Relaxed crystal structures

La5Pd2Ga3 (Cmcm), relaxed in r2SCAN:
{"group": "Cmcm", "cell": {"a": 14.296, "b": 7.111, "c": 10.377}, "sites": [["La", "4c", 0, 0.1226, 0.25], ["La", "8e", 0.3694, 0, 0], ["La", "8g", 0.2091, 0.7621, 0.25], ["Pd", "8f", 0, 0.177, 0.5674], ["Ga", "4c", 0, 0.5785, 0.25], ["Ga", "8e", 0.1545, 0, 0]]}

La5Pd2Al3 (Cmcm), relaxed in r2SCAN:
{"group": "Cmcm", "cell": {"a": 14.457, "b": 7.112, "c": 10.575}, "sites": [["La", "4c", 0, 0.1162, 0.25], ["La", "8e", 0.3686, 0, 0], ["La", "8g", 0.2147, 0.7551, 0.25], ["Pd", "8f", 0, 0.1793, 0.5644], ["Al", "4c", 0, 0.5978, 0.25], ["Al", "8e", 0.1498, 0, 0]]}

La5Pt2Al3 (Cmcm), relaxed in r2SCAN:
{"group": "Cmcm", "cell": {"a": 14.411, "b": 7.138, "c": 10.581}, "sites": [["La", "4c", 0, 0.1207, 0.25], ["La", "8e", 0.3695, 0, 0], ["La", "8g", 0.2144, 0.7601, 0.25], ["Pt", "8f", 0, 0.1828, 0.5636], ["Al", "4c", 0, 0.6033, 0.25], ["Al", "8e", 0.1478, 0, 0]]}

Sc5Ni2Al3 (Cmcm), relaxed in r2SCAN:
{"group": "Cmcm", "cell": {"a": 12.846, "b": 6.265, "c": 9.497}, "sites": [["Sc", "4c", 0, 0.0892, 0.25], ["Sc", "8e", 0.3762, 0, 0], ["Sc", "8g", 0.2256, 0.762, 0.25], ["Ni", "8f", 0, 0.1866, 0.5513], ["Al", "4c", 0, 0.5816, 0.25], ["Al", "8e", 0.1576, 0, 0]]}

Y5Ni2Al3 (Cmcm), relaxed in r2SCAN:
{"group": "Cmcm", "cell": {"a": 13.603, "b": 6.662, "c": 10.127}, "sites": [["Y", "4c", 0, 0.1143, 0.25], ["Y", "8e", 0.3766, 0, 0], ["Y", "8g", 0.2198, 0.7719, 0.25], ["Ni", "8f", 0, 0.1741, 0.5582], ["Al", "4c", 0, 0.6124, 0.25], ["Al", "8e", 0.1504, 0, 0]]}

Y5Pd2Al3 (Cmcm), relaxed in r2SCAN:
{"group": "Cmcm", "cell": {"a": 13.774, "b": 6.917, "c": 10.147}, "sites": [["Y", "4c", 0, 0.1248, 0.25], ["Y", "8e", 0.3729, 0, 0], ["Y", "8g", 0.219, 0.7709, 0.25], ["Pd", "8f", 0, 0.1813, 0.5644], ["Al", "4c", 0, 0.5833, 0.25], ["Al", "8e", 0.1548, 0, 0]]}

Sc5Pd2Al3 (Cmcm), relaxed in r2SCAN:
{"group": "Cmcm", "cell": {"a": 13.136, "b": 6.582, "c": 9.462}, "sites": [["Sc", "4c", 0, 0.1031, 0.25], ["Sc", "8e", 0.3711, 0, 0], ["Sc", "8g", 0.2253, 0.7621, 0.25], ["Pd", "8f", 0, 0.1938, 0.5582], ["Al", "4c", 0, 0.5506, 0.25], ["Al", "8e", 0.1609, 0, 0]]}
